Relaxed surfaces of Nb5B6 (Cmmm)

Miller indices refer to the conventional cell with roughly a = 3.2 Å, b = 22.9 Å, c = 3.3 Å. A slab's termination, or an adsorbate's site, needn't be the most stable one. Unless it was free, the lattice is the bulk crystal's, which may come from another functional.

A (1 13 1) slab (48 B and 40 Nb atoms), relaxed in r2SCAN+rVV10 with the first 39 atoms held:
88
Lattice="4.562 0 0 0.4537 18.6806 0 0 0 28.6102" pbc="T T F"
B 0.771 5.188 12.142
B 1.858 6.676 12.208
B 2.629 16.703 12.167
B 4.034 9.583 12.251
B 0.559 11.071 12.318
B 3.717 18.236 12.292
Nb 0.982 0.014 12.888
Nb 0.876 2.931 12.945
Nb 4.139 7.226 12.924
Nb 2.84 11.521 12.904
Nb 2.735 14.438 12.96
B 3.157 3.381 13.531
B 4.245 4.869 13.597
B 1.858 7.776 13.64
B 0.454 14.897 13.556
B 2.946 9.264 13.706
B 1.541 16.43 13.681
Nb 3.263 1.124 14.333
Nb 1.964 5.42 14.313
Nb 0.665 9.715 14.292
Nb 0.559 12.632 14.349
Nb 3.822 16.888 14.277
B 0.982 1.575 14.919
B 2.84 13.09 14.945
B 2.07 3.063 14.986
B 4.245 5.97 15.029
B 0.771 7.458 15.095
B 3.928 14.623 15.07
Nb 4.351 3.613 15.701
Nb 3.052 7.908 15.681
Nb 2.946 10.825 15.737
Nb 1.647 15.081 15.666
Nb 1.541 17.998 15.722
B 0.665 11.284 16.333
B 3.822 18.449 16.308
B 4.456 1.256 16.374
B 2.07 4.163 16.417
B 3.157 5.651 16.484
B 1.753 12.817 16.458
Nb 0.385 10.095 7.567
B 2.708 10.657 8.051
B 3.838 11.968 8.126
Nb 2.864 8.438 8.822
Nb 1.513 12.56 8.881
B 3.799 13.264 9.303
B 0.56 8.807 9.425
B 1.643 10.26 9.48
B 0.374 14.582 9.618
Nb 2.624 15.099 10.141
Nb 0.656 6.556 10.226
Nb 3.907 10.832 10.216
Nb 2.509 18.073 10.263
B 2.944 7.006 10.774
B 4.026 8.451 10.809
B 4.808 18.59 10.813
B 1.639 11.402 10.89
B 2.739 12.888 10.939
B 0.884 1.286 11.003
Nb 3.164 1.789 11.548
Nb 4.911 16.268 11.49
Nb 3.072 4.756 11.597
Nb 1.75 9.014 11.553
Nb 0.451 13.309 11.557
Nb 4.005 13.264 17.023
Nb 2.183 1.81 17.059
Nb 0.871 6.081 17.079
Nb 0.77 9.053 17.112
Nb 3.923 16.219 17.085
B 1.618 16.709 17.621
B 3.053 9.534 17.733
B 4.451 2.357 17.799
B 4.141 10.999 17.807
B 0.974 3.835 17.896
B 2.747 18.025 17.975
Nb 0.012 0.049 18.364
Nb 3.142 7.265 18.419
Nb 1.86 11.484 18.394
Nb 3.24 4.261 18.526
B 0.872 7.713 19.049
B 2.264 0.632 19.131
B 1.967 9.208 19.15
B 3.368 1.959 19.225
Nb 1.104 2.494 19.762
Nb 0.969 5.502 19.846
Nb 4.242 9.599 19.791
B 3.24 6.007 20.377
B 4.348 7.369 20.528
Nb 2.121 7.908 21.025

A (0 10 1) slab (36 B and 30 Nb atoms), relaxed in r2SCAN+rVV10:
66
Lattice="3.1502 0 0 -1.5751 20.0452 0 0 0 25.8104" pbc="T T F"
Nb 0 1.209 7.464
B 1.575 17.039 7.76
B 1.575 2.713 7.9
Nb 0 18.787 8.009
B 0 12.857 8.134
B 0 16.443 8.184
Nb 1.575 14.672 8.345
Nb -0.001 10.534 8.514
B 1.574 12.271 8.637
B 0 6.296 8.83
Nb 1.575 8.043 9.005
Nb 0 3.872 9.123
B 1.575 5.688 9.36
B 1.575 19.742 9.497
Nb 1.575 1.439 9.856
B 0 15.485 9.934
Nb 1.575 17.333 10.156
B 0 19.173 10.305
Nb -0.001 13.179 10.417
B 0 8.975 10.549
B 1.575 14.934 10.708
Nb 1.576 10.762 10.883
Nb -0.001 6.589 11.115
B 0 2.425 11.349
B 1.574 8.378 11.372
Nb 1.575 4.2 11.646
B 0 18.173 11.813
Nb 1.575 20.042 11.995
B 1.575 1.873 12.166
Nb 0 15.843 12.283
B 0 11.669 12.495
B 1.575 17.638 12.602
Nb 1.575 13.461 12.847
Nb 0 9.3 12.964
B 0 5.123 13.209
B 1.575 11.092 13.316
Nb 1.575 6.918 13.528
B 1.575 0.843 13.645
Nb 0 2.719 13.816
B 1.575 4.588 13.997
Nb 0 18.561 14.165
B 0.001 14.383 14.438
B 0 0.29 14.461
Nb 1.576 16.172 14.696
Nb 0 11.999 14.928
B 0 7.827 15.102
B 1.575 13.786 15.261
Nb 1.576 9.582 15.393
B 1.575 3.589 15.506
Nb 0 5.428 15.654
B 1.575 7.276 15.876
Nb 1.575 1.277 15.955
B 0 3.019 16.313
B 0 17.073 16.45
Nb 1.575 18.889 16.687
Nb 0 14.718 16.805
B 1.575 16.465 16.98
B 0.001 10.49 17.174
Nb 1.576 12.227 17.296
Nb 0 8.089 17.465
B 1.575 6.318 17.626
B 1.575 9.904 17.676
Nb 1.575 3.974 17.802
B 1.575 0.003 17.911
B 0 5.722 18.05
Nb 0 1.507 18.347

A (021) slab (24 B and 20 Nb atoms), relaxed in r2SCAN+rVV10 with the first 17 atoms held:
44
Lattice="3.1502 0 0 -1.5751 11.8533 0 0 0 27.0859" pbc="T T F"
B 0 6.882 11.276
B 1.575 5.89 11.563
B 0 11.445 11.671
B 1.575 10.524 11.938
Nb 1.575 3.417 12.28
Nb 1.575 8.063 12.651
Nb 0 0.919 13.004
Nb 0 5.627 13.357
Nb 0 10.273 13.729
B 0 3.166 14.071
B 1.575 2.245 14.338
B 0 7.801 14.445
B 1.575 6.808 14.733
B 1.575 0.511 14.84
B 1.575 11.443 15.107
Nb 1.575 4.336 15.449
Nb 1.575 8.982 15.82
Nb 0 8.411 7.522
B 0 1.206 7.95
B 1.575 0.369 8.026
B 0 5.998 8.253
B 0 10.537 8.44
B 1.575 5.158 8.491
B 1.575 9.653 8.72
Nb 1.575 2.463 9.027
Nb 1.575 7.222 9.482
Nb 1.575 11.822 9.899
Nb 0 4.711 10.17
Nb 0 9.361 10.578
B 0 2.254 10.87
B 1.575 1.334 11.124
Nb 0 1.839 16.173
Nb 0 6.548 16.531
Nb 0 11.189 16.926
B 0 4.077 17.249
B 1.575 3.149 17.516
B 0 8.722 17.583
B 1.575 7.734 17.878
B 1.575 1.35 18.188
B 0 0.566 18.266
Nb 1.575 5.279 18.561
Nb 1.575 9.821 18.896
Nb 0 2.749 19.159
Nb 0 7.539 19.576

A (1 15 1) slab (54 B and 45 Nb atoms), relaxed in r2SCAN+rVV10 with the first 56 atoms held:
99
Lattice="4.562 0 0 -1.933 20.5341 0 0 0 29.6862" pbc="T T F"
Nb 2.629 15.664 11.72
B 2.946 7.501 11.795
B -0.528 8.981 11.962
Nb 2.523 18.571 11.974
Nb 3.157 2.288 12.19
B 1.647 11.878 12.201
Nb 3.052 5.195 12.443
B 2.735 13.358 12.368
B 0.242 18.988 12.599
Nb 1.753 9.481 12.713
B 1.33 20.509 12.828
Nb 0.454 13.768 12.983
B 0.771 5.605 13.059
B 1.858 7.085 13.225
Nb 0.348 16.675 13.237
Nb 0.982 0.392 13.453
B -0.528 9.982 13.465
B 0.559 11.462 13.631
Nb 0.876 3.298 13.706
B 2.629 17.092 13.862
Nb -0.423 7.585 13.977
B -0.845 18.613 14.091
Nb 2.84 11.872 14.247
B 3.157 3.708 14.322
B -0.317 5.188 14.489
Nb 2.735 14.779 14.5
B 1.858 8.086 14.728
Nb 1.436 19.029 14.716
B 2.946 9.566 14.895
Nb 3.263 1.402 14.97
B 0.454 15.195 15.126
Nb 1.964 5.689 15.24
B 1.541 16.716 15.354
Nb 0.665 9.976 15.51
B 0.982 1.812 15.585
B 2.07 3.292 15.752
Nb 0.559 12.882 15.763
B -0.317 6.189 15.991
Nb -0.74 17.133 15.98
B 0.771 7.669 16.158
Nb -0.845 20.04 16.233
B 2.84 13.299 16.389
Nb -0.211 3.793 16.503
B -0.634 14.82 16.617
Nb 3.052 8.079 16.773
B 1.436 20.45 16.848
B -0.106 1.396 17.015
Nb 2.946 10.986 17.027
Nb 1.647 15.237 17.243
B 2.07 4.293 17.255
B 3.157 5.773 17.421
Nb 1.541 18.144 17.496
B 0.665 11.403 17.652
Nb 2.175 1.896 17.767
B 1.753 12.924 17.881
Nb 0.876 6.183 18.037
Nb 2.563 12.704 7.56
B 0.32 13.231 8.081
B 1.453 14.536 8.24
Nb 0.462 10.965 8.713
Nb -0.866 15.083 9.031
B 2.731 11.294 9.329
B -0.745 12.745 9.482
B 1.415 15.762 9.494
B 2.556 17.06 9.896
Nb 2.836 8.998 9.975
Nb 1.522 13.267 10.251
Nb 0.24 17.535 10.472
B 0.556 9.392 10.565
B 1.637 10.848 10.687
Nb 0.115 20.471 10.793
B -0.746 13.789 10.962
B 0.356 15.269 11.108
Nb 0.674 7.125 11.233
B 4.346 0.419 11.38
Nb -0.64 11.359 11.466
B 0.877 1.784 11.651
B -0.77 18.626 18.046
Nb 0.774 9.131 18.284
B -0.114 2.399 18.516
Nb -0.537 13.31 18.475
B 0.362 19.914 18.486
B 0.973 3.873 18.709
Nb 0.01 0.056 18.924
B 3.058 9.576 18.936
B -0.415 11.039 19.094
Nb 3.241 4.255 19.365
Nb 3.144 7.262 19.46
B 2.266 0.583 19.737
Nb 1.869 11.486 19.713
B 3.371 1.906 19.916
B 0.875 7.664 20.121
B 1.971 9.157 20.331
Nb 1.104 2.405 20.485
Nb 0.969 5.406 20.761
Nb -0.313 9.494 20.994
B 3.242 5.871 21.327
B -0.211 7.22 21.574
Nb 2.122 7.725 22.105

A (152) slab (48 B and 40 Nb atoms), relaxed in r2SCAN+rVV10 with the first 33 atoms held:
88
Lattice="7.1122 0 0 -0.1355 11.9567 0 0 0 25.8732" pbc="T T F"
B 2.161 8.844 10.996
B 2.926 4.258 11.059
B 3.556 11.7 11.145
Nb 5.087 3.319 11.525
Nb 4.322 7.916 11.466
Nb 6.482 5.958 11.605
Nb 5.717 10.617 11.565
Nb 0.136 1.361 11.664
B 0.765 9.534 11.985
B 2.296 0.433 12.134
B 1.531 5.019 12.071
B 6.482 8.397 12.387
B 0.136 3.812 12.451
B 0.765 11.253 12.537
Nb 2.296 2.872 12.917
Nb 1.531 7.47 12.857
Nb 3.692 5.511 12.996
Nb 2.926 10.17 12.956
Nb 4.457 0.914 13.056
B 5.087 9.087 13.376
B 5.852 4.572 13.462
B 6.482 11.943 13.526
B 4.457 3.365 13.842
B 3.692 7.95 13.779
B 5.087 10.806 13.928
Nb 5.852 7.023 14.249
Nb 6.618 2.426 14.308
Nb 0.136 9.724 14.348
Nb 1.666 0.467 14.447
Nb 0.901 5.065 14.388
B 2.296 8.641 14.768
B 3.062 4.126 14.854
B 3.692 11.497 14.917
Nb 0.132 0.026 7.583
Nb 1.403 2.703 7.648
Nb 0.657 7.33 7.617
B 2.022 10.867 7.932
B 2.77 6.425 8.02
B 3.504 1.858 8.059
B 2.251 0.628 8.168
B 0.687 9.804 8.245
B 1.463 5.27 8.304
Nb 2.767 8.779 8.705
Nb 3.535 4.208 8.779
Nb 4.957 6.808 8.837
Nb 5.707 2.207 8.903
Nb 4.171 11.537 8.87
B 6.306 10.378 9.044
B -0.012 5.835 9.179
B 0.768 1.335 9.391
B 4.943 9.297 9.518
B 5.702 4.708 9.583
B 6.484 0.181 9.749
Nb 0.773 3.752 10.125
Nb 0.007 8.358 10.058
Nb 1.387 11.071 10.215
Nb 2.915 1.819 10.315
Nb 2.174 6.403 10.268
B 3.567 9.974 10.586
B 5.09 0.876 10.746
B 4.33 5.457 10.675
B 1.66 2.924 15.239
B 0.884 7.516 15.174
B 2.283 10.362 15.327
Nb 3.818 1.979 15.646
Nb 3.066 6.578 15.601
Nb 4.46 9.26 15.672
Nb 5.211 4.639 15.781
Nb 5.973 0.023 15.862
B 0.286 3.677 16.327
B 6.633 8.212 16.278
B 0.902 11.036 16.393
B 5.236 7.09 16.624
B 6.004 2.541 16.722
B 6.627 9.922 16.792
Nb 0.287 6.152 17.009
Nb 1.714 8.815 17.03
Nb 1.042 1.587 17.081
Nb 2.462 4.199 17.138
Nb 3.098 11.542 17.216
B 4.531 3.133 17.601
B 3.798 7.729 17.597
B 5.142 10.52 17.608
B 2.464 6.552 17.839
B 3.236 1.957 17.904
B 3.812 9.454 17.931
Nb 4.59 5.599 18.244
Nb 5.344 1.038 18.282

A (150) slab (48 B and 40 Nb atoms), relaxed in r2SCAN+rVV10 with the first 34 atoms held:
88
Lattice="6.5994 0 0 0 13.8433 0 0 0 25.143" pbc="T T F"
B 1.65 7.015 10.73
B 4.95 7.015 10.73
Nb 0 2.341 11.327
Nb 3.3 2.341 11.327
Nb 1.65 10.807 11.438
Nb 4.95 10.807 11.438
Nb 0 5.377 11.512
Nb 3.3 5.377 11.512
Nb 1.65 13.789 11.586
Nb 4.95 13.789 11.586
Nb 0 8.412 11.697
Nb 3.3 8.412 11.697
B 1.65 3.738 12.294
B 4.95 3.738 12.294
B 0 12.275 12.454
B 3.3 12.275 12.454
B 1.65 6.908 12.571
B 4.95 6.908 12.571
B 1.65 2.053 13.043
B 4.95 2.053 13.043
B 0 10.529 13.161
B 3.3 10.529 13.161
B 1.65 5.223 13.321
B 4.95 5.223 13.321
Nb 0 0.549 13.918
Nb 3.3 0.549 13.918
Nb 1.65 9.015 14.029
Nb 4.95 9.015 14.029
Nb 0 3.584 14.103
Nb 3.3 3.584 14.103
Nb 1.65 11.997 14.177
Nb 4.95 11.997 14.177
Nb 0 6.62 14.287
Nb 3.3 6.62 14.287
B 4.95 10.52 7.759
B 4.95 5.67 8.045
B 1.65 5.638 8.062
B 3.309 0.312 8.205
B 6.59 0.312 8.205
B 4.95 8.902 8.211
B 1.65 8.762 8.333
Nb 3.31 4.235 8.694
Nb 6.589 4.235 8.694
Nb 4.95 12.61 8.732
Nb 1.65 12.682 8.798
Nb 0.03 7.176 8.926
Nb 3.269 7.176 8.926
Nb 1.65 1.697 8.984
Nb 4.95 1.699 8.995
Nb 0.053 10.16 9.097
Nb 3.247 10.16 9.097
B 1.65 5.528 9.768
B 4.95 5.544 9.759
B 0.003 0.238 9.938
B 3.297 0.238 9.938
B 4.95 8.699 9.965
B 1.65 8.676 10.055
B 1.65 3.839 10.447
B 4.95 3.843 10.448
B 0.002 12.32 10.545
B 3.298 12.32 10.545
B 1.65 1.949 14.854
B 4.95 1.966 14.894
B 0 10.486 15.059
B 3.3 10.486 15.059
B 1.65 5.126 15.169
B 4.95 5.096 15.194
B 1.65 0.248 15.557
B 4.95 0.256 15.563
B 3.301 8.72 15.681
B 6.598 8.72 15.681
B 1.65 3.431 15.848
B 4.95 3.427 15.948
Nb 3.308 12.677 16.531
Nb 6.591 12.677 16.531
Nb 1.65 7.232 16.622
Nb 4.95 7.236 16.647
Nb 0.044 1.777 16.651
Nb 3.256 1.777 16.651
Nb 1.65 10.118 16.793
Nb 4.95 10.123 16.79
Nb 0.034 4.754 16.874
Nb 3.266 4.754 16.874
B 1.65 0.167 17.282
B 4.95 0.226 17.289
B 0 8.628 17.413
B 3.3 8.628 17.413
B 1.65 3.329 17.572

A (021) slab (48 B and 40 Nb atoms), relaxed in r2SCAN+rVV10:
88
Lattice="3.1502 0 0 0 23.7065 0 0 0 27.457" pbc="T T F"
Nb 0 0.013 7.591
Nb 0 4.747 7.855
Nb 1.575 16.52 7.888
Nb 0 9.313 8.232
Nb 1.575 21.263 8.211
B 1.575 1.45 8.527
B 0 2.254 8.481
B 1.575 14.05 8.586
B 0 13.177 8.707
B 0 6.852 8.849
B 1.575 18.643 8.837
B 1.575 5.971 9.032
B 0 17.804 9.012
B 0 11.474 9.145
B 1.575 23.338 9.224
B 1.575 10.588 9.422
B 0 22.403 9.511
Nb 1.575 3.46 9.832
Nb 0 15.27 9.833
Nb 1.575 8.111 10.198
Nb 0 19.928 10.179
Nb 0 0.931 10.567
Nb 1.575 12.763 10.611
Nb 0 5.645 10.909
Nb 1.575 17.479 10.917
Nb 0 10.285 11.292
Nb 1.575 22.135 11.286
B 0 3.178 11.621
B 1.575 15.008 11.64
B 1.575 2.254 11.87
B 0 14.091 11.897
B 0 7.807 11.996
B 1.575 19.646 11.994
B 1.575 6.82 12.27
B 0 18.662 12.267
B 1.575 0.526 12.386
B 0 12.359 12.408
B 1.575 11.438 12.671
B 0 23.313 12.661
Nb 1.575 4.342 13.008
Nb 0 16.181 13.013
Nb 1.575 8.977 13.384
Nb 0 20.833 13.381
Nb 0 1.85 13.73
Nb 1.575 13.678 13.727
Nb 0 6.551 14.073
Nb 1.575 18.401 14.076
Nb 0 11.186 14.449
Nb 1.575 23.053 14.444
B 0 4.089 14.786
B 1.575 15.921 14.796
B 1.575 3.169 15.049
B 0 15.001 15.071
B 0 8.707 15.187
B 1.575 20.572 15.19
B 1.575 7.721 15.461
B 0 19.588 15.463
B 1.575 1.437 15.56
B 0 13.274 15.587
B 0 0.519 15.817
B 1.575 12.349 15.836
Nb 1.575 5.242 16.165
Nb 0 17.099 16.171
Nb 1.575 9.883 16.548
Nb 0 21.755 16.54
Nb 0 2.764 16.846
Nb 1.575 14.596 16.89
Nb 0 7.416 17.259
Nb 1.575 19.306 17.278
Nb 1.575 0.258 17.624
Nb 0 12.067 17.625
B 1.575 16.831 17.946
B 0 4.939 18.035
B 0 15.896 18.233
B 1.575 4.054 18.312
B 0 9.556 18.425
B 1.575 21.43 18.445
B 1.575 8.676 18.608
B 0 20.591 18.62
B 1.575 2.35 18.75
B 0 1.477 18.871
B 0 14.077 18.93
B 1.575 13.274 18.976
Nb 1.575 6.215 19.225
Nb 0 17.971 19.246
Nb 1.575 10.781 19.602
Nb 0 22.714 19.569
Nb 1.575 15.515 19.866

A (0 14 1) slab (48 B and 40 Nb atoms), relaxed in r2SCAN+rVV10 with the first 33 atoms held:
88
Lattice="3.1502 0 0 -1.5751 25.7511 0 0 0 26.2649" pbc="T T F"
Nb 0 15.063 10.972
Nb 0 3.883 11.263
B 1.575 5.69 11.329
Nb 1.575 20.308 11.526
B 0 22.12 11.581
Nb 1.575 10.953 11.847
B 0 12.832 11.766
B 0 9.074 11.927
B 1.575 25.536 12.113
Nb 1.575 1.598 12.168
B 1.575 16.215 12.365
Nb 0 18.022 12.431
Nb 0 6.843 12.721
B 1.575 8.65 12.788
Nb 1.575 23.267 12.985
B 0 25.08 13.04
B 0 15.791 13.225
Nb 1.575 13.912 13.306
B 0 12.033 13.386
B 0 2.745 13.572
Nb 1.575 4.557 13.627
B 1.575 19.175 13.823
Nb 0 20.982 13.89
Nb 0 9.802 14.18
B 1.575 11.609 14.247
Nb 0 0.476 14.443
B 1.575 2.288 14.498
B 0 18.751 14.684
B 0 14.993 14.845
Nb 1.575 16.872 14.764
B 0 5.705 15.03
Nb 1.575 7.517 15.085
B 1.575 22.135 15.282
B 0 3.864 7.509
B 0 0.318 7.597
Nb 1.575 2.194 7.571
Nb 0 18.453 7.848
B 1.575 16.726 7.879
B 1.575 7.363 8.106
Nb 0 9.061 8.125
B 0 25.545 8.162
Nb 1.575 23.813 8.394
B 0 16.229 8.483
B 0 6.87 8.694
Nb 1.575 14.469 8.688
Nb 1.575 5.006 8.87
B 0 3.146 9.085
B 1.575 19.608 9.245
Nb 0 21.448 9.252
B 1.575 10.268 9.474
Nb 0 12.117 9.527
Nb 0 0.936 9.831
B 1.575 2.697 9.91
Nb 1.575 17.383 10.109
B 0 19.162 10.109
B 0 9.863 10.296
B 0 6.107 10.443
Nb 1.575 8.004 10.419
B 1.575 22.578 10.638
Nb 0 24.391 10.692
B 1.575 13.251 10.885
Nb 0 23.932 15.326
Nb 0 12.756 15.649
B 1.575 14.569 15.726
Nb 0 3.454 15.867
B 1.575 5.237 15.984
B 0 21.703 16.136
Nb 1.575 19.826 16.197
B 0 17.962 16.314
B 0 8.663 16.502
Nb 1.575 10.439 16.508
Nb 1.575 1.127 16.924
B 1.575 25.048 16.97
Nb 0 15.703 17.084
B 1.575 17.55 17.13
Nb 0 6.373 17.347
B 1.575 8.21 17.359
B 0 24.529 17.548
Nb 1.575 22.724 17.6
Nb 1.575 13.349 17.924
B 0 2.463 17.977
B 0 20.955 17.968
B 0 11.586 18.145
Nb 1.575 4.019 18.194
Nb 0 18.741 18.487
B 1.575 20.449 18.508
B 1.575 11.086 18.741
Nb 0 9.356 18.767

A (001) slab (24 B and 20 Nb atoms), relaxed in r2SCAN+rVV10 with the first 22 atoms held:
44
Lattice="3.1502 0 0 -1.5751 11.3847 0 0 0 26.3289" pbc="T T F"
Nb 0 0 10.69
Nb 1.575 2.602 10.69
B 1.575 5.176 10.69
B 0 6.209 10.69
Nb 0 8.783 10.69
B 1.575 0.903 12.34
B 0 1.862 12.34
Nb 0 4.424 12.34
Nb 1.575 6.961 12.34
B 1.575 9.523 12.34
B 0 10.482 12.34
Nb 0 0 13.989
Nb 1.575 2.602 13.989
B 1.575 5.176 13.989
B 0 6.209 13.989
Nb 0 8.783 13.989
B 1.575 0.903 15.639
B 0 1.862 15.639
Nb 0 4.424 15.639
Nb 1.575 6.961 15.639
B 1.575 9.523 15.639
B 0 10.482 15.639
Nb 0 0 7.548
Nb 1.575 2.609 7.48
B 1.575 5.274 7.494
B 0 6.111 7.494
Nb 0 8.776 7.48
B 1.575 0.907 9.019
B 0 1.861 9.033
Nb 0 4.393 9.024
Nb 1.575 6.992 9.024
B 1.575 9.524 9.033
B 0 10.478 9.019
Nb 0 0 17.204
B 1.575 5.165 17.261
B 0 6.22 17.261
Nb 1.575 2.619 17.353
Nb 0 8.766 17.353
B 0 1.73 18.8
B 1.575 9.654 18.8
B 1.575 0.871 18.939
Nb 0 4.532 18.859
Nb 1.575 6.853 18.859
B 0 10.514 18.939

A (023) slab (60 B and 50 Nb atoms), relaxed in r2SCAN+rVV10 with the first 42 atoms held:
110
Lattice="3.1502 0 0 -1.5751 34.3132 0 0 0 25.5998" pbc="T T F"
B 0 24.993 10.793
B 0 6.498 10.922
B 1.575 24.038 10.885
B 1.575 5.469 11.021
B 1.575 22.241 11.058
B 0 21.286 11.151
Nb 1.575 2.907 11.269
Nb 0 18.736 11.397
Nb 0 0.317 11.519
Nb 1.575 16.211 11.641
Nb 0 32.041 11.769
B 1.575 13.661 11.887
B 0 12.707 11.98
B 0 29.479 12.017
B 1.575 28.45 12.116
B 1.575 9.954 12.245
B 0 10.909 12.153
Nb 1.575 25.888 12.364
Nb 1.575 7.405 12.492
Nb 0 23.299 12.614
Nb 0 4.879 12.736
Nb 1.575 20.709 12.864
B 0 2.33 12.982
B 1.575 1.375 13.074
B 1.575 18.147 13.112
B 0 17.118 13.211
B 0 33.891 13.248
B 1.575 32.936 13.34
Nb 0 14.556 13.458
Nb 1.575 30.386 13.587
Nb 1.575 11.967 13.709
Nb 0 27.861 13.831
Nb 0 9.377 13.959
B 0 25.311 14.077
B 0 6.815 14.206
B 1.575 24.356 14.169
B 1.575 5.786 14.306
B 1.575 22.559 14.343
B 0 21.604 14.435
Nb 1.575 3.224 14.553
Nb 0 19.054 14.681
Nb 0 0.635 14.803
Nb 0 8.692 7.522
B 1.575 23.641 7.645
B 0 24.498 7.733
B 1.575 5.332 7.841
B 0 6.181 7.776
B 1.575 21.916 7.774
B 0 21.069 7.997
Nb 1.575 2.598 8.074
Nb 0 18.311 8.197
Nb 0 0.027 8.388
Nb 1.575 15.978 8.432
Nb 0 31.732 8.569
B 0 12.383 8.675
B 1.575 13.242 8.719
B 0 10.639 8.79
B 1.575 9.724 8.911
B 0 29.12 8.855
Nb 1.575 25.541 8.995
B 1.575 28.269 8.956
Nb 1.575 7.166 9.219
Nb 0 4.547 9.42
Nb 0 22.952 9.43
Nb 1.575 20.342 9.532
B 0 2.019 9.693
B 1.575 1.06 9.773
B 1.575 17.832 9.847
B 0 33.568 9.94
B 0 16.787 9.953
B 1.575 32.624 10.045
Nb 0 14.241 10.123
Nb 1.575 30.118 10.297
Nb 1.575 11.638 10.461
Nb 0 27.541 10.522
Nb 0 9.079 10.685
Nb 1.575 16.526 14.933
Nb 0 32.347 15.078
B 1.575 13.986 15.201
B 0 13.029 15.287
B 0 29.801 15.278
B 1.575 28.766 15.382
B 1.575 10.276 15.542
B 0 11.229 15.464
Nb 1.575 26.229 15.711
Nb 1.575 7.755 15.789
Nb 0 23.609 15.82
Nb 0 5.166 16.04
B 0 2.627 16.248
Nb 1.575 21.017 16.213
B 1.575 1.669 16.357
B 1.575 18.473 16.362
B 0 17.439 16.466
B 1.575 33.307 16.615
Nb 0 14.911 16.722
B 0 34.076 16.704
Nb 1.575 30.62 16.784
Nb 1.575 12.262 16.852
Nb 0 28.271 17.034
Nb 0 9.669 17.161
B 0 25.489 17.241
B 0 7.022 17.402
B 1.575 6.192 17.468
B 1.575 24.645 17.466
B 0 22.039 17.576
B 1.575 22.91 17.63
Nb 1.575 3.511 17.728
Nb 0 0.991 17.893
Nb 0 19.286 17.872
Nb 1.575 16.947 18.1

A (172) slab (48 B and 40 Nb atoms), relaxed in r2SCAN+rVV10 with the first 34 atoms held:
88
Lattice="7.1122 0 0 2.6551 12.4811 0 0 0 25.6286" pbc="T T F"
B 4.816 11.358 10.833
Nb 1.395 2.673 10.936
Nb 6.347 4.634 11.016
B 3.421 10.184 11.106
B 3.556 1.699 11.299
Nb 7.742 7.248 11.389
Nb 5.581 9.21 11.47
B 2.161 0.524 11.573
B 2.791 6.263 11.748
Nb 6.977 11.882 11.869
B 1.395 5.021 11.991
B 9.137 10.759 12.166
Nb 5.717 2.074 12.269
Nb 3.556 4.035 12.349
B 7.742 9.585 12.439
B 0.765 1.1 12.633
Nb 4.951 6.649 12.723
Nb 2.791 8.611 12.803
B 9.137 12.406 12.906
B 7.112 5.664 13.081
Nb 4.186 11.283 13.203
B 5.717 4.422 13.324
B 6.347 10.16 13.499
Nb 2.926 1.475 13.602
Nb 0.765 3.436 13.683
B 4.951 8.986 13.772
B 5.087 0.501 13.966
Nb 2.161 6.05 14.056
Nb 7.112 8.012 14.136
B 6.347 11.807 14.239
B 4.322 5.065 14.414
Nb 8.508 10.684 14.536
B 2.926 3.823 14.657
B 3.556 9.561 14.832
Nb 9 9.063 7.591
B 3.998 8.141 7.893
Nb 5.702 1.208 8.052
B 2.718 7 8.125
B 0.623 0.044 8.283
Nb 6.997 3.84 8.362
Nb 4.764 5.887 8.43
B 9.059 11.441 8.483
B 0.712 1.713 8.737
B 1.994 2.947 8.739
Nb 6.2 8.394 8.743
Nb 4.032 10.379 8.833
B 8.352 7.404 8.99
B 6.956 6.226 9.239
Nb 2.774 0.604 9.286
B 7.564 11.926 9.335
Nb 4.194 3.244 9.587
Nb 2.044 5.22 9.636
B 6.201 10.801 9.688
B 6.354 2.293 9.993
Nb 3.441 7.871 10.146
Nb 8.376 9.81 10.127
B 4.955 1.111 10.229
B 5.585 6.849 10.421
Nb 7.105 -0.001 10.573
B 4.189 5.625 10.658
Nb 7.233 0.885 14.969
Nb 5.084 2.848 14.957
B 2.142 8.392 15.104
B 4.945 12.393 15.307
Nb 6.469 5.47 15.385
Nb 4.32 7.41 15.426
B 3.542 11.21 15.571
B 1.541 4.465 15.839
Nb 5.712 10.057 15.77
B 7.264 3.29 16.113
Nb 2.284 2.264 16.343
B 7.895 8.959 16.271
Nb 4.43 0.285 16.351
B 6.492 7.797 16.485
Nb 3.717 4.878 16.695
B 9.273 11.758 16.74
Nb 1.541 6.841 16.784
B 5.784 3.793 17.028
B 7.884 10.601 16.961
Nb 2.985 9.475 17.091
B 4.468 2.604 17.16
B 5.053 8.317 17.547
Nb 4.407 12.076 17.542
Nb 6.602 1.655 17.56
B 3.72 7.133 17.651
B 6.4 11.05 17.786
Nb 5.85 6.16 17.945
B 5.094 9.975 18.055
